Relaxed structures: Im-3m Nb(100) on Fm-3m TbN(100)

9 cells of Nb(100) on 8 of TbN(100), with [010] along [001]; the film is strained by −0.5% and −0.5% in the plane and +0.8% along its normal. The learned potential PET-MAD placed the film on the substrate, for up to three pairs of terminations. DFT then relaxed up to 6 Å on each side of the interface, with the rest of the substrate held and the rest of the film rigid, and the same atoms of each slab alone.

The interface (N72Nb63Tb72), relaxed in r2SCAN+rVV10:
207
Lattice="6.9516 6.9516 0 -6.9516 6.9516 0 0 0 44.8" pbc="T T F"
N 1.733 1.734 6.642
Tb 0 3.474 6.608
N -1.743 5.21 6.642
N 1.733 5.21 6.642
N 5.209 5.21 6.642
Tb -3.476 6.95 6.608
Tb 0 6.95 6.608
Tb 3.476 6.95 6.608
N -1.743 8.686 6.642
N 1.733 8.686 6.642
N 5.209 8.686 6.642
Tb -3.476 10.425 6.608
Tb 0 10.425 6.608
Tb 3.476 10.425 6.608
N 1.733 12.162 6.642
Tb 0 13.901 6.608
Tb -1.734 1.739 8.981
N -0.006 3.474 8.965
N 3.47 3.474 8.965
Tb -5.21 5.214 8.981
Tb -1.734 5.214 8.981
Tb 1.742 5.214 8.981
N -3.481 6.95 8.965
N -0.006 6.95 8.965
N 3.47 6.95 8.965
N 6.946 6.95 8.965
Tb -5.21 8.69 8.981
Tb -1.734 8.69 8.981
Tb 1.742 8.69 8.981
N -0.005 10.426 8.965
N 3.47 10.426 8.965
Tb -1.734 12.166 8.981
Tb 0 0 11.424
N -1.738 1.738 11.424
N 1.738 1.738 11.424
Tb -3.476 3.476 11.424
Tb 0 3.476 11.424
Tb 3.476 3.476 11.424
N -5.214 5.214 11.424
N -1.738 5.214 11.424
N 1.738 5.214 11.424
N 5.214 5.214 11.424
Tb -3.476 6.952 11.424
Tb 0 6.952 11.424
Tb 3.476 6.952 11.424
N -1.738 8.69 11.424
N 1.738 8.69 11.424
Tb 0 10.427 11.424
N 0 0 13.882
Tb -1.738 1.738 13.882
Tb 1.738 1.738 13.882
N -3.476 3.476 13.882
N 0 3.476 13.882
N 3.476 3.476 13.882
Tb -5.214 5.214 13.882
Tb -1.738 5.214 13.882
Tb 1.738 5.214 13.882
Tb 5.214 5.214 13.882
N -3.476 6.952 13.882
N 0 6.952 13.882
N 3.476 6.952 13.882
Tb -1.738 8.69 13.882
Tb 1.738 8.69 13.882
N 0 10.427 13.882
Tb 0 0 16.34
N -1.738 1.738 16.34
N 1.738 1.738 16.34
Tb -3.476 3.476 16.34
Tb 0 3.476 16.34
Tb 3.476 3.476 16.34
N -5.214 5.214 16.34
N -1.738 5.214 16.34
N 1.738 5.214 16.34
N 5.214 5.214 16.34
Tb -3.476 6.952 16.34
Tb 0 6.952 16.34
Tb 3.476 6.952 16.34
N -1.738 8.69 16.34
N 1.738 8.69 16.34
Tb 0 10.427 16.34
N 0 0 18.798
Tb -1.738 1.738 18.798
Tb 1.738 1.738 18.798
N -3.476 3.476 18.798
N 0 3.476 18.798
N 3.476 3.476 18.798
Tb -5.214 5.214 18.798
Tb -1.738 5.214 18.798
Tb 1.738 5.214 18.798
Tb 5.214 5.214 18.798
N -3.476 6.952 18.798
N 0 6.952 18.798
N 3.476 6.952 18.798
Tb -1.738 8.69 18.798
Tb 1.738 8.69 18.798
N 0 10.427 18.798
Tb 0 0 21.255
N -1.738 1.738 21.255
N 1.738 1.738 21.255
Tb -3.476 3.476 21.255
Tb 0 3.476 21.255
Tb 3.476 3.476 21.255
N -5.214 5.214 21.255
N -1.738 5.214 21.255
N 1.738 5.214 21.255
N 5.214 5.214 21.255
Tb -3.476 6.952 21.255
Tb 0 6.952 21.255
Tb 3.476 6.952 21.255
N -1.738 8.69 21.255
N 1.738 8.69 21.255
Tb 0 10.427 21.255
Tb -1.732 1.738 23.693
Tb 1.725 1.725 23.688
N -3.473 3.478 23.744
N 0.005 3.463 23.713
N 3.478 3.479 23.731
Tb -5.214 5.219 23.693
Tb -1.731 5.221 23.689
Tb 1.734 5.205 23.678
Tb 5.213 5.212 23.664
N 3.486 6.948 23.733
N 6.937 6.937 23.739
N -3.488 6.956 23.713
N 0.016 6.969 23.704
Tb -1.747 8.687 23.679
Tb 1.748 8.7 23.673
N -0.004 10.436 23.734
N -1.722 1.751 26.131
Tb -3.444 3.507 26.127
Tb -0.046 3.492 26.079
Tb 3.502 3.505 26.106
N -5.199 5.229 26.13
N 1.736 5.184 26.084
N -1.676 5.275 26.142
Tb -3.46 6.904 26.079
Tb 0.031 6.984 26.061
Tb 3.416 7.009 26.062
N -1.773 8.689 26.084
Tb 0.058 10.364 26.066
Tb 6.875 6.874 26.152
N 1.747 8.697 26.186
N 1.708 1.708 26.337
N 5.174 5.178 26.47
Nb 1.635 4.748 28.133
Nb -2.201 8.588 28.13
Nb -1.373 1.674 28.214
Nb -5.279 5.576 28.213
Nb 1.684 1.684 28.335
Nb -1.146 5.806 28.299
Nb 1.665 8.616 28.367
Nb 4.219 6.045 28.501
Nb -0.908 11.175 28.495
Nb -3.056 3.899 29.055
Nb -0.574 3.838 30.034
Nb 3.888 3.887 29.996
Nb -3.114 6.38 30.034
Nb 6.38 6.38 30.01
Nb 1.544 6.325 30.055
Nb -0.625 8.498 30.053
Nb 3.855 8.454 30.185
Nb 1.5 10.808 30.186
Nb 1.636 3.871 31.621
Nb -3.079 8.587 31.623
Nb -0.635 1.633 31.68
Nb -5.319 6.319 31.68
Nb 1.583 8.534 31.743
Nb -0.748 6.204 31.778
Nb 3.944 6.218 31.773
Nb -0.734 10.896 31.773
Nb -3.017 3.935 31.852
Nb 1.609 1.609 33.349
Nb -0.708 3.926 33.349
Nb 3.927 3.926 33.349
Nb -3.025 6.243 33.349
Nb 1.609 6.243 33.349
Nb 6.244 6.243 33.349
Nb -0.708 8.56 33.349
Nb 3.927 8.56 33.349
Nb 1.609 10.878 33.349
Nb -0.707 1.61 35.022
Nb -3.024 3.927 35.022
Nb 1.61 3.927 35.022
Nb -5.341 6.244 35.022
Nb -0.707 6.244 35.022
Nb 3.927 6.244 35.022
Nb -3.024 8.561 35.022
Nb 1.61 8.561 35.022
Nb -0.707 10.879 35.022
Nb 1.607 1.607 36.689
Nb -0.71 3.924 36.689
Nb 3.925 3.924 36.689
Nb -3.027 6.241 36.689
Nb 1.607 6.241 36.689
Nb 6.242 6.241 36.689
Nb -0.71 8.558 36.689
Nb 3.925 8.558 36.689
Nb 1.607 10.876 36.689
Nb -0.712 1.603 38.171
Nb -3.029 3.92 38.171
Nb 1.605 3.92 38.171
Nb -5.346 6.237 38.171
Nb -0.712 6.237 38.171
Nb 3.922 6.237 38.171
Nb -3.029 8.555 38.171
Nb 1.605 8.555 38.171
Nb -0.712 10.872 38.171

The strained slab of Im-3m Nb(100) alone (Nb63), relaxed in r2SCAN+rVV10:
63
Lattice="6.9516 6.9516 0 -6.9516 6.9516 0 0 0 23.04" pbc="T T F"
Nb -0.714 1.596 6.722
Nb -3.032 3.913 6.722
Nb 1.603 3.913 6.722
Nb -5.349 6.231 6.722
Nb -0.715 6.231 6.722
Nb 3.92 6.231 6.722
Nb -3.032 8.548 6.722
Nb 1.603 8.548 6.722
Nb -0.715 10.865 6.722
Nb -0.713 3.916 8.189
Nb -3.031 6.233 8.189
Nb 1.604 6.233 8.189
Nb -5.348 8.55 8.189
Nb -0.714 8.55 8.189
Nb 3.921 8.55 8.189
Nb -3.031 10.868 8.189
Nb 1.604 10.868 8.189
Nb -0.713 13.185 8.189
Nb -0.712 1.6 9.85
Nb -3.03 3.917 9.85
Nb 1.605 3.917 9.85
Nb -5.347 6.235 9.85
Nb -0.712 6.235 9.85
Nb 3.922 6.235 9.85
Nb -3.03 8.552 9.85
Nb 1.605 8.552 9.85
Nb -0.712 10.869 9.85
Nb -0.71 3.919 11.517
Nb -3.027 6.236 11.517
Nb 1.607 6.236 11.517
Nb -5.344 8.554 11.517
Nb -0.71 8.554 11.517
Nb 3.925 8.554 11.517
Nb -3.027 10.871 11.517
Nb 1.607 10.871 11.517
Nb -0.71 13.188 11.517
Nb -0.709 1.603 13.19
Nb -3.026 3.92 13.19
Nb 1.608 3.92 13.19
Nb -5.343 6.237 13.19
Nb -0.709 6.237 13.19
Nb 3.925 6.237 13.19
Nb -3.026 8.554 13.19
Nb 1.608 8.554 13.19
Nb -0.709 10.872 13.19
Nb -0.712 3.917 14.857
Nb -3.029 6.234 14.857
Nb 1.605 6.234 14.857
Nb -5.346 8.552 14.857
Nb -0.712 8.552 14.857
Nb 3.923 8.552 14.857
Nb -3.029 10.869 14.857
Nb 1.605 10.869 14.857
Nb -0.712 13.186 14.857
Nb -0.714 1.596 16.339
Nb -3.031 3.913 16.339
Nb 1.603 3.913 16.339
Nb -5.348 6.23 16.339
Nb -0.714 6.23 16.339
Nb 3.92 6.23 16.339
Nb -3.031 8.548 16.339
Nb 1.603 8.548 16.339
Nb -0.714 10.865 16.339
